Relaxed point defects in CSAl2 (Pna21)

Each is one defect in a periodic cell, named by the atoms that it adds and removes. Nearby atoms may have rearranged, and its site needn't be the most stable one. Unless it was free, the lattice is the bulk crystal's, which may come from another functional.

One S vacancy (Al32C16S15, charge -2), loosely relaxed in r2SCAN:
63
Lattice="-6.0145 -7.0808 5.7278 6.0145 -7.0808 5.7278 -6.0145 7.0808 5.7278" pbc="T T T"
Al 0.678 -2.384 2.399
Al -2.348 -1.153 2.368
C -0.474 -0.883 2.88
Al -3.391 -2.94 4.723
Al -0.371 -0.554 4.807
Al -0.694 -4.764 5.194
Al -3.704 1.182 5.247
Al -3.668 -5.983 5.251
Al 2.348 -5.914 5.272
C 0.486 -6.229 5.701
C -2.553 -4.446 5.67
S -5.515 -2.669 5.708
S 0.484 -2.657 5.724
S -2.534 -0.872 5.697
C -5.61 0.921 5.669
S -5.522 4.423 5.734
C -5.534 -6.217 5.767
C 3.46 -4.398 5.778
C -2.555 2.667 5.78
Al 0.343 -6.523 7.619
Al -2.653 -4.161 7.602
Al -5.712 0.628 7.605
Al -5.688 -6.43 7.701
Al 3.382 -4.156 7.712
Al -2.705 2.901 7.707
Al -2.307 -8.256 8.059
Al -5.299 -2.395 8.132
Al 0.706 -2.42 8.104
Al -2.285 -1.157 8.08
Al -8.316 -1.135 8.114
C 2.473 -9.726 8.514
C -0.437 -8.047 8.529
C -3.408 -2.647 8.496
C -6.461 -0.88 8.53
C -3.472 -9.723 8.618
S -3.499 -6.2 8.581
S 2.509 -6.194 8.596
S -0.493 -4.46 8.551
C -0.428 -0.923 8.606
S -3.531 0.87 8.586
S -6.54 2.661 8.55
S -6.485 -4.39 8.657
Al -5.933 -0.85 10.448
Al -0.308 -7.739 10.458
Al -3.615 -2.727 10.469
Al -0.32 -0.634 10.539
Al -3.336 -9.966 10.554
Al -9.316 -2.895 10.557
Al -0.775 -4.644 10.923
Al -0.69 -11.794 11.033
Al -3.74 -5.877 10.96
S -2.512 -7.93 11.438
Al -6.56 -4.4 11.436
C -2.663 -4.312 11.379
S -8.425 -0.918 11.433
C -5.576 -6.156 11.507
S -2.468 -0.827 11.454
Al -2.744 -4.135 13.314
Al -5.674 -6.475 13.426
Al -5.466 -2.593 13.546
C -3.447 -9.722 14.344
S -3.499 -6.195 14.317
S -6.597 -4.561 14.461

One S vacancy (Al32C16S15, charge -1, atomic moments summing to 0.3 μB), relaxed in r2SCAN:
63
Lattice="-6.0145 -7.0808 5.7278 6.0145 -7.0808 5.7278 -6.0145 7.0808 5.7278" pbc="T T T"
Al 0.686 -2.39 2.391
Al -2.331 -1.147 2.367
C -0.463 -0.887 2.87
Al -3.374 -2.927 4.752
Al -0.359 -0.585 4.798
Al -3.682 -5.967 5.246
Al -0.702 -4.742 5.212
Al -3.697 1.17 5.244
Al 2.336 -5.924 5.26
C -5.552 -6.209 5.746
C 0.473 -6.219 5.713
C -2.563 -4.44 5.696
S -5.514 -2.665 5.723
S 0.491 -2.66 5.72
S -2.524 -0.876 5.712
C -5.591 0.913 5.693
S -5.519 4.424 5.729
C 3.461 -4.412 5.753
C -2.551 2.67 5.752
Al 0.34 -6.488 7.636
Al -2.672 -4.165 7.631
Al -5.697 0.627 7.629
Al -5.69 -6.441 7.681
Al 3.361 -4.161 7.687
Al -2.689 2.912 7.68
Al 0.625 -9.576 7.923
Al -2.307 -8.242 8.076
Al -5.314 -2.399 8.127
Al 0.698 -2.405 8.101
Al -2.305 -1.151 8.1
Al -8.321 -1.14 8.112
C 2.513 -9.727 8.541
C -0.438 -8.015 8.548
C -3.438 -2.649 8.549
C -3.463 -9.724 8.605
S -3.502 -6.203 8.581
S 2.51 -6.193 8.594
S -6.497 -4.401 8.644
S -0.499 -4.442 8.566
C -6.46 -0.888 8.559
C -0.442 -0.906 8.597
S -3.517 0.882 8.588
S -6.534 2.657 8.566
Al -3.333 -9.975 10.538
Al -0.309 -7.731 10.483
Al -9.332 -2.895 10.537
Al -3.546 -2.815 10.513
Al -6.099 -0.791 10.501
Al -0.33 -0.637 10.531
Al -0.746 -4.657 10.941
Al -0.688 -11.778 10.995
Al -3.719 -5.907 10.964
Al -6.61 -4.512 11.184
S -2.506 -7.941 11.443
C -2.629 -4.359 11.41
S -8.439 -0.91 11.435
C -5.567 -6.171 11.482
S -2.501 -0.859 11.452
Al -2.717 -4.152 13.343
Al -5.684 -6.461 13.407
C -3.452 -9.724 14.329
S -3.503 -6.198 14.316
S -6.552 -4.484 14.379

One C vacancy (Al32C15S16, charge -4), loosely relaxed in r2SCAN:
63
Lattice="-6.0145 -7.0808 5.7278 6.0145 -7.0808 5.7278 -6.0145 7.0808 5.7278" pbc="T T T"
Al 0.715 -2.352 2.316
Al -2.31 -1.177 2.338
C -0.452 -0.891 2.83
Al -0.313 -0.607 4.744
Al -3.404 -2.959 4.813
Al -3.712 1.13 5.245
Al 2.336 -5.955 5.273
Al -0.753 -4.709 5.252
Al -4.174 -5.78 5.415
C 0.442 -6.181 5.724
C -2.605 -4.464 5.741
C 3.459 -4.431 5.729
S 0.506 -2.652 5.707
S -5.516 -2.536 5.747
S -2.501 -0.885 5.719
C -5.578 0.911 5.731
C -2.583 2.621 5.712
S -5.516 4.38 5.697
Al -5.774 -6.547 7.283
Al -2.651 2.93 7.631
Al 0.335 -6.446 7.656
Al -2.733 -4.218 7.663
Al 3.395 -4.148 7.657
Al -5.683 0.642 7.661
Al 0.69 -9.5 8.107
Al -2.289 -8.212 8.081
Al -5.33 -2.392 8.099
Al 0.71 -2.376 8.098
Al -2.277 -1.166 8.123
Al -8.324 -1.115 8.12
C 2.558 -9.754 8.603
C -3.446 -9.722 8.573
C -0.417 -7.966 8.595
S 2.515 -6.199 8.591
S -0.488 -4.412 8.583
C -3.454 -2.656 8.59
C -6.449 -0.868 8.602
C -0.421 -0.886 8.569
S -3.495 0.882 8.589
S -6.502 2.666 8.593
S -3.426 -6.222 8.672
S -6.528 -4.335 8.678
Al -3.309 -10.014 10.502
Al -0.312 -7.7 10.532
Al -9.34 -2.903 10.531
Al -3.345 -2.909 10.526
Al -6.348 -0.649 10.542
Al -0.12 -0.342 10.501
Al -3.677 -5.939 10.968
Al -6.716 -4.668 10.971
Al -0.678 -4.658 10.972
Al -0.645 -12.112 11.131
C -5.56 -6.181 11.435
S -2.495 -7.989 11.451
C -2.545 -4.417 11.45
S -5.497 -2.686 11.46
S -8.418 -0.977 11.465
S -2.627 -0.948 11.462
Al -5.662 -6.423 13.381
Al -2.678 -4.191 13.381
S -3.46 -6.199 14.221
S -6.542 -4.379 14.23
C -3.443 -9.721 14.316

One C vacancy (Al32C15S16, charge +2), loosely relaxed in r2SCAN:
63
Lattice="-6.0145 -7.0808 5.7278 6.0145 -7.0808 5.7278 -6.0145 7.0808 5.7278" pbc="T T T"
Al 0.699 -2.417 2.389
Al -2.324 -1.133 2.387
C -0.449 -0.91 2.862
Al -3.325 -2.898 4.772
Al -0.335 -0.639 4.813
Al -3.533 -5.973 5.182
Al 2.289 -5.938 5.216
Al -0.682 -4.688 5.232
Al -3.702 1.143 5.235
C 0.439 -6.195 5.724
C -2.562 -4.416 5.727
C 3.427 -4.439 5.728
S -5.501 -2.679 5.726
S 0.49 -2.67 5.729
S -2.51 -0.884 5.722
C -5.566 0.892 5.723
C -2.558 2.647 5.722
S -5.503 4.44 5.736
Al 0.322 -6.452 7.652
Al 3.312 -4.187 7.661
Al -2.661 -4.144 7.66
Al -5.695 0.632 7.653
Al -2.697 2.902 7.65
Al -5.659 -6.428 7.852
Al 0.708 -9.456 8.097
Al -2.305 -8.25 8.111
Al -5.304 -2.374 8.112
Al 0.705 -2.41 8.103
Al -8.316 -1.168 8.094
Al -2.328 -1.128 8.099
S -6.511 -4.418 8.546
C -3.453 -9.739 8.59
C 2.565 -9.722 8.58
C -0.45 -7.974 8.584
S -3.491 -6.191 8.555
S 2.507 -6.201 8.585
S -0.5 -4.419 8.585
C -3.447 -2.639 8.59
C -6.463 -0.892 8.583
C -0.443 -0.887 8.583
S -3.51 0.883 8.583
S -6.522 2.659 8.587
Al -3.353 -9.977 10.517
Al -0.34 -7.696 10.505
Al -9.345 -2.93 10.502
Al -3.338 -2.92 10.513
Al -0.397 -0.751 10.498
Al -6.328 -0.63 10.507
Al -0.768 -11.603 10.891
Al -3.704 -5.936 10.981
Al -6.709 -4.687 10.979
Al -0.71 -4.699 10.958
S -2.512 -7.962 11.448
C -5.568 -6.191 11.445
S -5.515 -2.651 11.448
C -2.565 -4.433 11.451
S -8.543 -0.895 11.455
S -2.489 -0.851 11.463
Al -5.688 -6.458 13.367
Al -2.673 -4.153 13.377
C -3.45 -9.737 14.31
S -3.523 -6.205 14.323
S -6.494 -4.438 14.321

One C vacancy (Al32C15S16, charge -2), relaxed in r2SCAN:
63
Lattice="-6.0145 -7.0808 5.7278 6.0145 -7.0808 5.7278 -6.0145 7.0808 5.7278" pbc="T T T"
Al 0.716 -2.327 2.314
Al -2.288 -1.134 2.34
C -0.421 -0.82 2.799
Al -0.32 -0.591 4.738
Al -3.389 -2.991 4.79
Al -0.781 -4.743 5.23
Al -3.701 1.122 5.246
Al 2.283 -5.948 5.265
Al -3.916 -6.16 5.442
C 0.415 -6.201 5.731
C -2.67 -4.551 5.722
S -5.546 -2.724 5.729
S 0.44 -2.657 5.687
S -2.52 -0.91 5.691
C -5.569 0.878 5.73
C -2.576 2.628 5.732
S -5.522 4.451 5.698
C 3.35 -4.408 5.755
Al -5.643 -6.328 7.544
Al 0.325 -6.451 7.666
Al -2.719 -4.213 7.655
Al 3.324 -4.145 7.678
Al -5.683 0.642 7.665
Al -2.664 2.919 7.659
Al 0.714 -9.487 8.105
Al -2.28 -8.234 8.124
Al -5.324 -2.398 8.097
Al 0.694 -2.377 8.076
Al -2.296 -1.154 8.079
Al -8.334 -1.12 8.119
C -0.44 -0.88 8.499
C -3.455 -9.72 8.583
C 2.587 -9.728 8.591
C -0.415 -7.978 8.608
S 2.508 -6.196 8.59
S -0.49 -4.412 8.574
C -3.447 -2.651 8.574
C -6.453 -0.88 8.587
S -3.503 0.881 8.593
S -6.5 2.679 8.587
S -3.42 -6.206 8.685
S -6.542 -4.335 8.68
Al -0.121 -0.316 10.361
Al -3.38 -9.992 10.514
Al -0.319 -7.746 10.54
Al -9.368 -2.916 10.537
Al -3.288 -2.883 10.513
Al -6.325 -0.66 10.523
Al -3.67 -5.916 10.988
Al -6.709 -4.652 10.99
Al -0.668 -4.669 10.971
Al -0.827 -12.044 11.116
C -5.556 -6.164 11.416
S -2.464 -0.854 11.43
S -2.509 -7.983 11.461
C -2.528 -4.403 11.452
S -5.45 -2.652 11.461
S -8.413 -0.981 11.482
Al -5.669 -6.421 13.338
Al -2.661 -4.173 13.379
C -3.466 -9.707 14.331
S -3.483 -6.188 14.253
S -6.513 -4.387 14.268

One C vacancy (Al32C15S16, charge -3, atomic moments summing to 0.3 μB), relaxed in r2SCAN:
63
Lattice="-6.0145 -7.0808 5.7278 6.0145 -7.0808 5.7278 -6.0145 7.0808 5.7278" pbc="T T T"
Al 0.717 -2.339 2.315
Al -2.299 -1.154 2.337
C -0.436 -0.853 2.812
Al -0.316 -0.599 4.74
Al -3.391 -2.968 4.803
Al -0.764 -4.723 5.241
Al -3.705 1.129 5.247
Al 2.312 -5.952 5.269
Al -4.062 -5.957 5.428
C 0.431 -6.19 5.726
C -2.631 -4.499 5.731
C 3.418 -4.425 5.74
S 0.48 -2.654 5.696
S -5.53 -2.632 5.733
S -2.508 -0.894 5.706
C -5.573 0.893 5.73
C -2.578 2.628 5.723
S -5.52 4.417 5.699
Al -5.706 -6.427 7.413
Al -2.656 2.923 7.647
Al 0.33 -6.449 7.659
Al -2.726 -4.214 7.659
Al 3.363 -4.148 7.665
Al -5.681 0.639 7.663
Al 0.702 -9.493 8.106
Al -2.287 -8.219 8.095
Al -5.327 -2.397 8.096
Al 0.703 -2.378 8.088
Al -2.288 -1.161 8.102
Al -8.329 -1.119 8.122
C -0.432 -0.885 8.538
C -3.448 -9.721 8.578
C 2.573 -9.739 8.597
C -0.419 -7.972 8.599
S 2.511 -6.196 8.591
S -0.489 -4.414 8.579
C -3.452 -2.654 8.583
C -6.451 -0.877 8.595
S -3.499 0.881 8.592
S -6.499 2.672 8.588
S -3.433 -6.214 8.676
S -6.529 -4.35 8.674
Al -0.134 -0.339 10.439
Al -3.336 -10.007 10.507
Al -0.315 -7.725 10.535
Al -9.35 -2.902 10.537
Al -3.32 -2.898 10.521
Al -6.344 -0.652 10.535
Al -3.675 -5.929 10.979
Al -6.712 -4.662 10.98
Al -0.674 -4.664 10.972
Al -0.717 -12.091 11.126
C -5.559 -6.174 11.427
S -2.556 -0.909 11.445
S -2.501 -7.988 11.458
C -2.537 -4.412 11.452
S -5.479 -2.67 11.46
S -8.428 -0.96 11.469
Al -5.668 -6.424 13.361
Al -2.67 -4.182 13.381
S -3.474 -6.193 14.237
C -3.453 -9.717 14.324
S -6.526 -4.384 14.255

One C vacancy (Al32C15S16, charge +1, atomic moments summing to 0.4 μB), loosely relaxed in r2SCAN:
63
Lattice="-6.0145 -7.0808 5.7278 6.0145 -7.0808 5.7278 -6.0145 7.0808 5.7278" pbc="T T T"
Al 0.704 -2.402 2.355
Al -2.301 -1.127 2.381
C -0.42 -0.879 2.833
Al -3.346 -2.918 4.792
Al -0.323 -0.626 4.783
Al 2.267 -5.938 5.229
Al -0.699 -4.691 5.237
Al -3.704 1.14 5.224
Al -3.62 -5.997 5.37
C 0.42 -6.199 5.728
C 3.393 -4.432 5.72
S -5.536 -2.75 5.706
S 0.478 -2.657 5.719
S -2.516 -0.885 5.708
C -5.566 0.891 5.725
C -2.565 2.645 5.703
S -5.524 4.512 5.708
C -2.564 -4.424 5.751
Al 3.329 -4.179 7.649
Al -2.696 2.909 7.631
Al 0.325 -6.452 7.66
Al -2.644 -4.141 7.68
Al -5.688 0.626 7.655
Al -5.527 -6.45 7.754
Al 0.724 -9.458 8.096
Al -2.282 -8.256 8.118
Al -5.316 -2.402 8.092
Al 0.703 -2.394 8.105
Al -8.328 -1.151 8.115
Al -2.329 -1.136 8.084
S -6.488 -4.449 8.525
C -3.453 -9.735 8.582
C 2.58 -9.716 8.595
C -0.429 -7.979 8.595
S -3.41 -6.192 8.637
S 2.511 -6.198 8.579
S -0.48 -4.41 8.598
C -3.453 -2.641 8.594
C -6.46 -0.9 8.579
C -0.454 -0.883 8.555
S -3.507 0.884 8.581
S -6.514 2.658 8.588
Al -3.368 -9.979 10.514
Al -0.333 -7.718 10.521
Al -9.365 -2.92 10.506
Al -3.337 -2.915 10.524
Al -6.331 -0.639 10.507
Al -0.447 -0.546 10.462
Al -0.829 -11.786 10.818
Al -3.685 -5.933 10.999
Al -6.709 -4.688 10.954
Al -0.701 -4.68 10.974
C -5.56 -6.186 11.433
S -5.511 -2.658 11.442
S -2.51 -7.968 11.466
C -2.558 -4.423 11.478
S -8.504 -0.919 11.47
S -2.527 -0.859 11.464
Al -5.688 -6.45 13.355
Al -2.677 -4.164 13.407
C -3.448 -9.736 14.31
S -6.508 -4.41 14.256
S -3.552 -6.2 14.398

One C vacancy (Al32C15S16, charge -1, atomic moments summing to 0.3 μB), loosely relaxed in r2SCAN:
63
Lattice="-6.0145 -7.0808 5.7278 6.0145 -7.0808 5.7278 -6.0145 7.0808 5.7278" pbc="T T T"
Al 0.709 -2.362 2.324
Al -2.283 -1.131 2.355
C -0.411 -0.843 2.814
Al -3.376 -2.97 4.795
Al -0.319 -0.608 4.756
Al -0.759 -4.725 5.239
Al -3.702 1.124 5.235
Al 2.271 -5.943 5.255
Al -3.829 -6.112 5.474
C 0.412 -6.201 5.732
C -2.639 -4.512 5.741
C 3.353 -4.406 5.732
S -5.553 -2.749 5.711
S 0.446 -2.656 5.706
S -2.52 -0.905 5.699
C -5.568 0.883 5.729
C -2.571 2.632 5.71
S -5.525 4.483 5.7
Al -5.523 -6.413 7.618
Al -2.68 2.918 7.638
Al 0.325 -6.448 7.666
Al -2.685 -4.186 7.672
Al 3.33 -4.156 7.656
Al -5.681 0.63 7.662
Al 0.723 -9.469 8.096
Al -2.277 -8.243 8.122
Al -5.322 -2.408 8.088
Al 0.698 -2.374 8.099
Al -8.337 -1.129 8.127
Al -2.307 -1.145 8.087
C -0.446 -0.873 8.528
C -3.456 -9.725 8.579
C 2.587 -9.72 8.596
C -0.416 -7.977 8.604
S 2.512 -6.195 8.584
S -6.507 -4.409 8.59
S -0.483 -4.407 8.588
C -3.449 -2.646 8.585
C -6.455 -0.894 8.582
S -3.505 0.884 8.589
S -6.503 2.663 8.591
S -3.386 -6.201 8.7
Al -0.27 -0.319 10.406
Al -3.391 -9.98 10.512
Al -0.324 -7.737 10.535
Al -9.372 -2.916 10.527
Al -3.3 -2.893 10.523
Al -6.331 -0.653 10.517
Al -0.865 -11.946 10.895
Al -3.671 -5.923 11.003
Al -6.709 -4.675 10.955
Al -0.679 -4.667 10.978
C -5.555 -6.174 11.422
S -5.473 -2.66 11.443
S -2.484 -0.853 11.443
S -2.509 -7.978 11.473
C -2.538 -4.409 11.475
S -8.442 -0.962 11.479
Al -5.677 -6.431 13.344
Al -2.668 -4.173 13.402
S -6.518 -4.376 14.238
C -3.456 -9.722 14.324
S -3.519 -6.191 14.335

One Al vacancy (Al31C16S16, charge -3), loosely relaxed in r2SCAN:
63
Lattice="-6.0145 -7.0808 5.7278 6.0145 -7.0808 5.7278 -6.0145 7.0808 5.7278" pbc="T T T"
Al 0.688 -2.387 2.385
Al -2.309 -1.15 2.384
C -0.446 -0.892 2.863
Al -3.395 -2.922 4.799
Al -0.346 -0.622 4.79
Al -3.718 -5.942 5.245
Al 2.323 -5.934 5.244
Al -0.701 -4.726 5.2
Al -3.702 1.134 5.242
C -5.583 -6.18 5.737
C 0.468 -6.189 5.744
C -2.558 -4.449 5.702
C 3.457 -4.424 5.731
S -5.513 -2.669 5.672
S 0.485 -2.659 5.727
S -2.502 -0.882 5.721
C -5.563 0.867 5.712
C -2.57 2.649 5.725
S -5.528 4.422 5.72
Al -2.687 -4.133 7.64
Al -5.7 0.539 7.644
Al 0.348 -6.458 7.665
Al -5.732 -6.407 7.683
Al 3.393 -4.163 7.679
Al -2.697 2.901 7.66
Al 0.689 -9.486 8.085
Al -2.323 -8.22 8.116
Al 0.684 -2.401 8.118
Al -2.271 -1.19 8.14
Al -8.344 -1.133 8.132
C -3.461 -9.732 8.597
C 2.563 -9.731 8.582
C -0.452 -7.976 8.579
S -3.511 -6.205 8.587
S 2.515 -6.221 8.594
S -6.544 -4.464 8.584
S -0.448 -4.469 8.588
C -3.244 -2.677 8.638
C -0.404 -0.853 8.586
S -3.501 0.879 8.585
S -6.484 2.703 8.572
C -6.642 -0.68 8.662
Al -3.342 -9.989 10.532
Al -0.302 -7.774 10.526
Al -9.351 -2.905 10.521
Al -3.303 -2.941 10.472
Al -6.338 -0.608 10.484
Al -0.339 -0.607 10.517
Al -6.716 -4.671 10.89
Al -0.667 -11.706 10.991
Al -3.71 -5.937 10.963
Al -0.704 -4.72 10.955
S -2.527 -7.968 11.443
C -5.581 -6.179 11.438
S -5.509 -2.66 11.442
C -2.558 -4.459 11.477
S -8.551 -0.888 11.492
S -2.502 -0.871 11.475
Al -5.691 -6.414 13.371
Al -2.667 -4.181 13.399
C -3.471 -9.738 14.321
S -3.581 -6.152 14.318
S -6.546 -4.412 14.299

One Al vacancy (Al31C16S16, charge -2, atomic moments summing to 0.5 μB), loosely relaxed in r2SCAN:
63
Lattice="-6.0145 -7.0808 5.7278 6.0145 -7.0808 5.7278 -6.0145 7.0808 5.7278" pbc="T T T"
Al 0.685 -2.393 2.383
Al -2.313 -1.15 2.384
C -0.451 -0.898 2.862
Al -3.404 -2.929 4.783
Al -0.337 -0.627 4.787
Al -3.719 -5.953 5.231
Al -0.703 -4.716 5.198
Al -3.71 1.147 5.233
Al 2.314 -5.922 5.257
C -5.581 -6.182 5.734
C 0.458 -6.181 5.749
C -2.568 -4.45 5.691
C 3.463 -4.425 5.731
S -5.503 -2.672 5.676
S 0.486 -2.664 5.726
S -2.514 -0.884 5.716
C -5.566 0.873 5.709
C -2.57 2.65 5.722
S -5.524 4.422 5.718
Al -2.692 -4.202 7.617
Al -5.7 0.558 7.638
Al 0.326 -6.455 7.665
Al -5.746 -6.414 7.677
Al 3.403 -4.166 7.677
Al -2.689 2.908 7.653
Al 0.684 -9.485 8.107
Al -2.324 -8.228 8.111
Al 0.703 -2.392 8.106
Al -8.321 -1.151 8.122
Al -2.27 -1.097 8.091
C -3.463 -9.735 8.596
C 2.563 -9.732 8.572
C -0.459 -7.974 8.583
S -3.523 -6.206 8.592
S 2.493 -6.209 8.588
S -6.532 -4.472 8.595
S -0.5 -4.429 8.593
C -0.411 -0.866 8.587
S -3.511 0.879 8.589
S -6.486 2.697 8.57
C -3.153 -2.68 8.673
C -6.605 -0.697 8.658
Al -3.334 -9.992 10.529
Al -0.301 -7.775 10.531
Al -9.346 -2.905 10.516
Al -6.345 -0.598 10.495
Al -0.326 -0.611 10.52
Al -3.353 -2.914 10.562
Al -6.723 -4.69 10.89
Al -0.663 -11.707 10.989
Al -3.709 -5.945 10.972
Al -0.702 -4.71 10.975
S -2.521 -7.97 11.446
C -5.579 -6.186 11.443
S -5.523 -2.652 11.44
C -2.563 -4.451 11.473
S -8.548 -0.889 11.49
S -2.503 -0.867 11.465
Al -5.689 -6.42 13.373
Al -2.666 -4.184 13.402
C -3.458 -9.74 14.316
S -3.562 -6.181 14.308
S -6.545 -4.419 14.293

One interstitial S atom (Al32C16S17, charge -2), loosely relaxed in r2SCAN:
65
Lattice="-6.0145 -7.0808 5.7278 6.0145 -7.0808 5.7278 -6.0145 7.0808 5.7278" pbc="T T T"
Al -2.338 -1.146 2.377
Al 0.786 -2.354 2.78
C -0.506 -0.857 2.848
Al -3.389 -2.959 4.814
Al -0.339 -0.567 4.774
S 1.035 -2.289 5.104
Al -3.855 -6.058 5.19
Al 2.256 -5.856 5.221
Al -3.726 1.167 5.247
Al -0.888 -4.734 5.314
C -2.811 -4.587 5.685
C 3.485 -4.423 5.712
S -5.548 -2.655 5.745
S -2.602 -0.796 5.683
C -2.561 2.646 5.668
C -5.656 -6.256 5.765
C 0.399 -6.151 5.761
C -5.539 0.904 5.83
S -5.532 4.413 5.798
S -0.88 -2.946 6.66
Al -2.638 -4.129 7.622
Al 3.302 -4.148 7.631
Al -2.629 2.881 7.582
Al -5.701 -6.463 7.678
Al 0.333 -6.418 7.703
Al -5.661 0.625 7.736
Al -2.244 -8.193 8.047
Al -2.264 -1.296 8.036
Al 0.693 -9.479 8.126
Al -5.339 -2.399 8.138
Al -8.337 -1.155 8.108
Al 0.588 -2.435 8.258
C -3.274 -9.734 8.448
C 2.546 -9.73 8.618
C -0.401 -7.96 8.617
S -3.523 -6.228 8.614
S 2.506 -6.174 8.575
S -6.539 -4.409 8.586
C -3.51 -2.683 8.639
C -6.477 -0.899 8.632
S -3.494 0.888 8.608
C -0.482 -0.842 8.701
S -6.55 2.649 8.667
S -0.53 -4.605 8.881
Al -2.985 -9.94 10.369
Al -0.271 -7.647 10.548
Al -9.41 -2.915 10.529
Al -3.367 -2.932 10.551
Al -0.43 -0.683 10.613
Al -6.357 -0.614 10.552
Al -0.685 -11.815 10.991
Al -3.711 -5.955 10.996
Al -6.718 -4.665 10.953
Al -0.707 -4.701 11.126
S -8.542 -0.889 11.417
S -2.355 -7.898 11.473
C -5.595 -6.146 11.484
C -2.601 -4.434 11.522
S -5.555 -2.645 11.486
S -2.614 -0.883 11.476
Al -5.718 -6.481 13.405
Al -2.702 -4.177 13.437
C -3.504 -9.728 14.308
S -3.539 -6.246 14.292
S -6.485 -4.44 14.338

One interstitial S atom (Al32C16S17, charge -1, atomic moments summing to 0.6 μB), loosely relaxed in r2SCAN:
65
Lattice="-6.0145 -7.0808 5.7278 6.0145 -7.0808 5.7278 -6.0145 7.0808 5.7278" pbc="T T T"
Al -2.363 -1.135 2.359
Al 0.713 -2.352 2.663
C -0.531 -0.818 2.798
Al -0.378 -0.448 4.703
Al -3.374 -2.956 4.814
S 0.92 -2.212 5.057
Al -3.833 -6.033 5.201
Al 2.261 -5.894 5.234
Al -0.871 -4.834 5.287
Al -3.715 1.153 5.266
C -5.647 -6.221 5.741
C -2.758 -4.566 5.704
C 3.457 -4.432 5.737
S -5.538 -2.659 5.742
S -2.55 -0.838 5.7
C -2.567 2.646 5.707
C 0.413 -6.215 5.76
C -5.542 0.891 5.816
S -5.537 4.421 5.807
S -0.594 -3.029 6.567
Al -5.717 -6.426 7.648
Al -2.649 -4.17 7.639
Al -2.655 2.894 7.623
Al 0.325 -6.445 7.702
Al 3.301 -4.156 7.661
Al -5.669 0.616 7.727
Al 0.688 -9.484 8.136
Al -2.271 -8.199 8.072
Al -5.321 -2.4 8.12
Al -8.333 -1.159 8.124
Al -2.27 -1.229 8.063
Al 0.619 -2.451 8.346
C -3.34 -9.723 8.507
C 2.545 -9.731 8.62
C -0.424 -7.974 8.623
S -3.536 -6.219 8.612
S 2.49 -6.177 8.593
S -6.534 -4.396 8.594
C -3.466 -2.675 8.603
C -6.468 -0.91 8.625
S -3.498 0.882 8.61
C -0.468 -0.859 8.689
S -6.551 2.638 8.661
S -0.558 -4.59 8.856
Al -3.049 -9.957 10.429
Al -3.345 -2.931 10.531
Al -6.346 -0.66 10.547
Al -0.285 -7.669 10.551
Al -9.391 -2.914 10.556
Al -0.42 -0.656 10.604
Al -0.703 -11.792 10.984
Al -3.717 -5.937 10.997
Al -6.719 -4.626 10.981
Al -0.712 -4.712 11.122
S -8.542 -0.892 11.439
S -2.392 -7.915 11.481
C -5.597 -6.111 11.483
C -2.595 -4.431 11.516
S -5.531 -2.651 11.483
S -2.6 -0.887 11.461
Al -5.714 -6.478 13.401
Al -2.708 -4.175 13.431
C -3.484 -9.732 14.342
S -3.535 -6.238 14.301
S -6.507 -4.433 14.338

One interstitial C atom (Al32C17S16, charge +2), loosely relaxed in r2SCAN:
65
Lattice="-6.0145 -7.0808 5.7278 6.0145 -7.0808 5.7278 -6.0145 7.0808 5.7278" pbc="T T T"
Al 0.69 -2.402 2.389
Al -2.304 -1.129 2.412
C -0.445 -0.92 2.927
Al -3.331 -2.923 4.779
Al -0.369 -0.659 4.865
Al -3.315 -6.008 5.199
Al 2.278 -5.921 5.209
Al -0.636 -4.667 5.234
Al -3.72 1.152 5.217
C 0.441 -6.199 5.723
C -2.496 -4.393 5.745
C 3.339 -4.376 5.715
S -5.523 -2.694 5.705
S 0.477 -2.653 5.734
S -2.553 -0.883 5.708
C -5.568 0.891 5.725
C -2.579 2.646 5.706
S -5.52 4.448 5.721
C -5.108 -6.287 6.12
Al 3.313 -4.175 7.648
Al -5.68 0.623 7.648
Al -2.728 2.917 7.622
Al 0.335 -6.454 7.653
Al -2.627 -4.154 7.678
Al -2.363 -1.151 8.037
Al 0.739 -9.442 8.074
Al -2.275 -8.25 8.133
Al -5.536 -6.438 8.114
Al -5.313 -2.401 8.106
Al 0.715 -2.431 8.077
Al -8.304 -1.165 8.094
C -0.478 -0.942 8.491
C -3.46 -9.72 8.58
C 2.582 -9.724 8.592
C -0.42 -7.978 8.591
S 2.518 -6.195 8.571
S -6.51 -4.422 8.58
S -0.47 -4.422 8.599
C -3.454 -2.659 8.586
C -6.447 -0.899 8.578
S -3.494 0.884 8.581
S -6.498 2.654 8.589
S -3.373 -6.187 8.698
Al -0.573 -0.903 10.381
Al -3.425 -9.926 10.515
Al -0.316 -7.701 10.513
Al -9.35 -2.927 10.49
Al -3.362 -2.946 10.515
Al -6.289 -0.646 10.499
Al -0.939 -11.452 10.718
C -0.059 -13.21 11.045
Al -3.677 -5.939 11.042
Al -6.721 -4.681 10.988
Al -0.704 -4.703 10.976
C -5.568 -6.192 11.449
S -5.506 -2.667 11.438
S -2.502 -7.962 11.467
C -2.553 -4.422 11.478
S -8.451 -0.947 11.466
S -2.558 -0.885 11.473
Al -5.703 -6.467 13.374
Al -2.653 -4.148 13.394
S -6.519 -4.384 14.215
C -3.444 -9.728 14.307
S -3.515 -6.209 14.348
